Relaxed structures: Fm-3m YH2(111) on R-3m Al4C3(0001)

7 cells of YH2(111) on 9 of Al4C3(0001), with [12-3] along [1-210]; the film is strained by +2.9% and +2.9% in the plane and −0.8% along its normal. The learned potential PET-MAD placed the film on the substrate, for up to three pairs of terminations. DFT then relaxed up to 6 Å on each side of the interface, with the rest of the substrate held and the rest of the film rigid, and the same atoms of each slab alone.

The interface (108 Al, 81 C, 56 H and 28 Y atoms), relaxed in r2SCAN+rVV10:
273
Lattice="9.9913 0 0 -4.9956 8.6527 0 0 0 50.4" pbc="T T F"
Al -0.002 1.918 7.569
Al 3.329 1.918 7.569
Al 6.659 1.918 7.569
Al -1.667 4.802 7.569
Al 1.663 4.802 7.569
Al 4.994 4.802 7.569
Al -3.332 7.687 7.569
Al -0.002 7.687 7.569
Al 3.329 7.687 7.569
C 1.663 2.879 7.806
C 4.994 2.879 7.806
C 8.324 2.879 7.806
C -0.002 5.763 7.806
C 3.329 5.763 7.806
C 6.659 5.763 7.806
C -1.667 8.647 7.806
C 1.663 8.647 7.806
C 4.994 8.647 7.806
Al -1.663 2.881 9.748
Al 1.667 2.881 9.748
Al 4.997 2.881 9.748
Al -3.328 5.765 9.748
Al 0.002 5.765 9.748
Al 3.332 5.765 9.748
Al -4.994 8.649 9.748
Al -1.663 8.649 9.748
Al 1.667 8.649 9.748
C 0 1.919 10.754
C 3.33 1.919 10.754
C 6.661 1.919 10.754
C -1.665 4.804 10.754
C 1.665 4.804 10.754
C 4.996 4.804 10.754
C -3.33 7.688 10.754
C 0 7.688 10.754
C 3.33 7.688 10.754
Al 1.667 0.957 11.736
Al 4.997 0.957 11.736
Al 8.327 0.957 11.736
Al 0.001 3.841 11.736
Al 3.332 3.841 11.736
Al 6.662 3.841 11.736
Al -1.664 6.725 11.736
Al 1.666 6.725 11.736
Al 4.997 6.725 11.736
C 1.665 0.961 13.645
C 4.996 0.961 13.645
C 8.326 0.961 13.645
C 0 3.846 13.645
C 3.33 3.846 13.645
C 6.661 3.846 13.645
C -1.665 6.73 13.645
C 1.665 6.73 13.645
C 4.996 6.73 13.645
Al 0 1.923 13.982
Al 3.33 1.923 13.982
Al 6.661 1.923 13.982
Al -1.665 4.807 13.982
Al 1.665 4.807 13.982
Al 4.996 4.807 13.982
Al -3.33 7.691 13.982
Al 0 7.691 13.982
Al 3.33 7.691 13.982
Al 1.665 0.961 15.801
Al 4.996 0.961 15.801
Al 8.326 0.961 15.801
Al 0 3.846 15.801
Al 3.33 3.846 15.801
Al 6.661 3.846 15.801
Al -1.665 6.73 15.801
Al 1.665 6.73 15.801
Al 4.996 6.73 15.801
C 0 1.923 16.138
C 3.33 1.923 16.138
C 6.661 1.923 16.138
C -1.665 4.807 16.138
C 1.665 4.807 16.138
C 4.996 4.807 16.138
C -3.33 7.691 16.138
C 0 7.691 16.138
C 3.33 7.691 16.138
Al 0 1.923 18.05
Al 3.33 1.923 18.05
Al 6.661 1.923 18.05
Al -1.665 4.807 18.05
Al 1.665 4.807 18.05
Al 4.996 4.807 18.05
Al -3.33 7.691 18.05
Al 0 7.691 18.05
Al 3.33 7.691 18.05
C 1.665 0.961 19.041
C 4.996 0.961 19.041
C 8.326 0.961 19.041
C 0 3.846 19.041
C 3.33 3.846 19.041
C 6.661 3.846 19.041
C -1.665 6.73 19.041
C 1.665 6.73 19.041
C 4.996 6.73 19.041
Al 0 0 20.032
Al 3.33 0 20.032
Al 6.661 0 20.032
Al -1.665 2.884 20.032
Al 1.665 2.884 20.032
Al 4.996 2.884 20.032
Al -3.33 5.769 20.032
Al 0 5.769 20.032
Al 3.33 5.769 20.032
C 0 0 21.944
C 3.33 0 21.944
C 6.661 0 21.944
C -1.665 2.884 21.944
C 1.665 2.884 21.944
C 4.996 2.884 21.944
C -3.33 5.769 21.944
C 0 5.769 21.944
C 3.33 5.769 21.944
Al 1.665 0.961 22.282
Al 4.996 0.961 22.282
Al 8.326 0.961 22.282
Al 0 3.846 22.282
Al 3.33 3.846 22.282
Al 6.661 3.846 22.282
Al -1.665 6.73 22.282
Al 1.665 6.73 22.282
Al 4.996 6.73 22.282
Al 0 0 24.1
Al 3.33 0 24.1
Al 6.661 0 24.1
Al -1.665 2.884 24.1
Al 1.665 2.884 24.1
Al 4.996 2.884 24.1
Al -3.33 5.769 24.1
Al 0 5.769 24.1
Al 3.33 5.769 24.1
C 1.665 0.961 24.437
C 4.996 0.961 24.437
C 8.326 0.961 24.437
C 0 3.846 24.437
C 3.33 3.846 24.437
C 6.661 3.846 24.437
C -1.665 6.73 24.437
C 1.665 6.73 24.437
C 4.996 6.73 24.437
Al 8.293 0.983 26.342
Al -0.019 3.821 26.333
Al 6.672 3.861 26.345
Al -1.618 6.718 26.347
Al 1.668 0.949 26.352
Al 4.996 0.973 26.357
Al 3.309 3.815 26.351
Al 1.662 6.704 26.351
Al 5.005 6.738 26.354
C 6.67 0.035 27.341
C 1.649 2.847 27.333
C -1.667 2.888 27.327
C 4.967 2.885 27.347
C 6.669 5.746 27.346
C 0.005 5.763 27.331
C -4.977 8.624 27.34
C 3.296 5.764 27.366
C -1.632 8.642 27.359
Al -0.02 1.886 28.308
Al 1.575 4.719 28.314
Al -1.62 4.796 28.339
Al 4.953 4.776 28.299
Al -3.217 7.638 28.323
Al 3.31 7.747 28.289
Al 3.307 1.885 28.413
Al 6.628 2.009 28.376
Al 0.075 7.74 28.384
C -0.039 1.786 30.22
C 1.581 4.722 30.247
C 4.865 4.84 30.231
Al 3.193 5.793 30.215
C 3.351 7.718 30.23
C 6.614 2.104 30.305
C -1.624 4.816 30.281
C -3.202 7.574 30.263
C 0.167 7.771 30.321
Al -4.882 8.52 30.31
C 3.271 1.86 30.373
Al 6.609 5.648 30.384
Al 6.786 0.187 30.587
Al 1.574 2.794 30.618
Al -1.606 2.879 30.582
Al 4.869 2.938 30.627
Al 0.017 5.85 30.566
Al -1.571 8.584 30.646
H 7.146 0.584 32.434
H 1.237 2.505 32.375
H 4.622 3.235 32.467
H -1.406 8.388 32.476
H 5.158 7.114 32.684
H 1.616 5.826 32.832
Y 9.31 0.501 33.121
Y 6.681 2.815 33.131
Y 0.138 4.225 33.139
H -2.01 4.579 33.139
Y 3.869 5.41 33.14
Y -2.712 6.71 33.121
Y 3.082 1.771 33.178
Y 0.719 7.734 33.169
H 1.54 0.161 33.753
H 5.171 1.229 33.793
H 5.896 4.973 33.811
H 3.008 7.457 33.822
H -1.234 2.487 33.855
H 2.398 3.798 33.851
H -0.615 6.21 33.904
H 9.453 0.431 35.328
H 3.728 5.413 35.348
H 3.025 1.701 35.393
H 6.619 2.926 35.371
H 0.144 4.18 35.369
H -2.723 6.611 35.358
H 0.87 7.844 35.393
Y 1.598 0.045 36.067
Y 5.157 1.278 36.088
Y -1.24 2.461 36.112
Y 2.308 3.741 36.096
Y 5.841 4.965 36.11
Y -0.563 6.251 36.134
Y 3.022 7.472 36.095
H 7.306 0.853 36.812
H 0.892 2.097 36.808
H 4.445 3.323 36.811
H -1.983 4.555 36.785
H 1.579 5.812 36.797
H 5.162 7.035 36.8
H -1.268 8.288 36.822
H 1.584 0.043 38.329
H 5.153 1.279 38.329
H -1.27 2.515 38.329
H 2.298 3.751 38.329
H 5.866 4.987 38.329
H -0.557 6.223 38.329
H 3.012 7.46 38.329
Y 7.295 0.865 39.051
Y 0.872 2.101 39.051
Y 4.44 3.337 39.051
Y -1.983 4.573 39.051
Y 1.586 5.809 39.051
Y 5.154 7.046 39.051
Y -1.269 8.282 39.051
H 9.434 0.454 39.788
H 3.011 1.69 39.788
H 6.58 2.926 39.788
H 0.157 4.162 39.788
H 3.725 5.398 39.788
H -2.698 6.635 39.788
H 0.87 7.871 39.788
H 7.293 0.864 41.353
H 0.87 2.1 41.353
H 4.439 3.336 41.353
H -1.984 4.572 41.353
H 1.584 5.808 41.353
H 5.152 7.044 41.353
H -1.271 8.28 41.353
Y 9.437 0.452 41.975
Y 3.014 1.688 41.975
Y 6.583 2.924 41.975
Y 0.16 4.16 41.975
Y 3.728 5.396 41.975
Y -2.695 6.632 41.975
Y 0.873 7.868 41.975
H 1.585 0.046 42.872
H 5.154 1.282 42.872
H -1.269 2.518 42.872
H 2.299 3.754 42.872
H 5.867 4.99 42.872
H -0.556 6.226 42.872
H 3.013 7.462 42.872

The strained slab of Fm-3m YH2(111) alone (56 H and 28 Y atoms), relaxed in r2SCAN+rVV10:
84
Lattice="9.9913 0 0 -4.9956 8.6527 0 0 0 24" pbc="T T F"
H 7.298 0.831 6.743
H 0.875 2.067 6.743
H 4.444 3.303 6.743
H -1.979 4.539 6.743
H 1.589 5.776 6.743
H 5.157 7.012 6.743
H -1.266 8.248 6.743
Y 9.438 0.416 7.653
Y 3.015 1.652 7.653
Y 6.584 2.888 7.653
Y 0.161 4.125 7.653
Y 3.729 5.361 7.653
Y -2.694 6.597 7.653
Y 0.875 7.833 7.653
H 1.589 0.006 8.222
H 5.158 1.242 8.222
H -1.265 2.478 8.222
H 2.303 3.714 8.222
H 5.871 4.95 8.222
H -0.552 6.187 8.222
H 3.017 7.423 8.222
H 9.439 0.423 9.816
H 3.016 1.659 9.816
H 6.584 2.895 9.816
H 0.161 4.131 9.816
H 3.729 5.367 9.816
H -2.694 6.603 9.816
H 0.875 7.84 9.816
Y 1.59 0.01 10.507
Y 5.159 1.246 10.507
Y -1.264 2.482 10.507
Y 2.304 3.719 10.507
Y 5.872 4.955 10.507
Y -0.551 6.191 10.507
Y 3.018 7.427 10.507
H 7.303 0.828 11.26
H 0.88 2.064 11.26
H 4.448 3.3 11.26
H -1.975 4.537 11.26
H 1.593 5.773 11.26
H 5.162 7.009 11.26
H -1.261 8.245 11.26
H 1.58 0.009 12.762
H 5.148 1.246 12.762
H -1.274 2.482 12.762
H 2.294 3.718 12.762
H 5.862 4.954 12.762
H -0.561 6.19 12.762
H 3.007 7.426 12.762
Y 7.291 0.832 13.484
Y 0.868 2.068 13.484
Y 4.436 3.304 13.484
Y -1.987 4.54 13.484
Y 1.581 5.776 13.484
Y 5.15 7.012 13.484
Y -1.273 8.248 13.484
H 9.43 0.42 14.222
H 3.007 1.657 14.222
H 6.575 2.893 14.222
H 0.153 4.129 14.222
H 3.721 5.365 14.222
H -2.702 6.601 14.222
H 0.866 7.837 14.222
H 7.289 0.83 15.786
H 0.866 2.066 15.786
H 4.434 3.302 15.786
H -1.989 4.538 15.786
H 1.58 5.775 15.786
H 5.148 7.011 15.786
H -1.275 8.247 15.786
Y 9.433 0.418 16.409
Y 3.01 1.654 16.409
Y 6.578 2.89 16.409
Y 0.155 4.126 16.409
Y 3.724 5.362 16.409
Y -2.699 6.598 16.409
Y 0.869 7.835 16.409
H 1.581 0.012 17.306
H 5.149 1.248 17.306
H -1.274 2.484 17.306
H 2.295 3.72 17.306
H 5.863 4.957 17.306
H -0.56 6.193 17.306
H 3.008 7.429 17.306
